Relaxed structures: RbAlP

Superlattices of RbAlP and RbAlAs were built with (010) interfaces. Each has n planes of P and then n of As, and n was varied. Indices refer to the conventional cell of the ordered crystal (C2/m). Each stands free: its atoms and lattice relaxed, so the two kinds of layer share one in-plane lattice. The two pure crystals are given unstrained, in the same structure.

Rb2Al2AsP (P2/m), 1 + 1 superlattice, relaxed in PBEsol (GPAW):
{"group": "P2/m", "cell": {"a": 8.397, "b": 4.015, "c": 9.794, "beta": 107.84}, "sites": [["Al", "2m", 0.394, 0, 0.3534], ["Al", "2n", 0.1047, 0.5, 0.1461], ["As", "2m", 0.0745, 0, 0.2928], ["P", "2n", 0.4135, 0.5, 0.2135], ["Rb", "2m", 0.292, 0, 0.9369], ["Rb", "2n", 0.2141, 0.5, 0.5742]]}

Rb2Al2AsP (P2/m), 1 + 1 superlattice, relaxed in r2SCAN (VASP):
{"group": "P2/m", "cell": {"a": 8.527, "b": 4.033, "c": 9.903, "beta": 108.65}, "sites": [["Al", "2m", 0.3935, 0, 0.3534], ["Al", "2n", 0.1055, 0.5, 0.1463], ["As", "2m", 0.078, 0, 0.2905], ["P", "2n", 0.4103, 0.5, 0.2158], ["Rb", "2m", 0.2932, 0, 0.9357], ["Rb", "2n", 0.2122, 0.5, 0.5756]]}

Rb2Al2AsP (P2/c), 2 + 2 superlattice, relaxed in PBEsol (GPAW):
{"group": "P2/c", "cell": {"a": 8.384, "b": 8.032, "c": 10.78, "beta": 120.13}, "sites": [["Al", "4g", 0.04, 0.1186, 0.3967], ["Al", "4g", 0.0422, 0.3682, 0.8961], ["As", "4g", 0.2138, 0.3744, 0.5399], ["P", "4g", 0.205, 0.1242, 0.0394], ["Rb", "4g", 0.3563, 0.372, 0.3156], ["Rb", "4g", 0.3605, 0.1223, 0.8222]]}

Rb2Al2AsP (P2/c), 2 + 2 superlattice, relaxed in r2SCAN (VASP):
{"group": "P2/c", "cell": {"a": 8.513, "b": 8.07, "c": 10.817, "beta": 119.81}, "sites": [["Al", "4g", 0.0396, 0.1188, 0.3969], ["Al", "4g", 0.0416, 0.3685, 0.8961], ["As", "4g", 0.2086, 0.3745, 0.5379], ["P", "4g", 0.1991, 0.1243, 0.0369], ["Rb", "4g", 0.3594, 0.3721, 0.3171], ["Rb", "4g", 0.3631, 0.1223, 0.8233]]}

RbAlAs (C2/m), relaxed in PBEsol (GPAW):
{"group": "C2/m", "cell": {"a": 10.896, "b": 4.084, "c": 8.464, "beta": 120.27}, "sites": [["Al", "4i", 0.1441, 0.5, 0.0406], ["As", "4i", 0.2099, 0.5, 0.7882], ["Rb", "4i", 0.068, 0, 0.3575]]}

RbAlAs (C2/m), relaxed in r2SCAN (VASP):
{"group": "C2/m", "cell": {"a": 10.923, "b": 4.104, "c": 8.593, "beta": 119.92}, "sites": [["Al", "4i", 0.1441, 0.5, 0.0401], ["As", "4i", 0.2122, 0.5, 0.7938], ["Rb", "4i", 0.0693, 0, 0.3607]]}
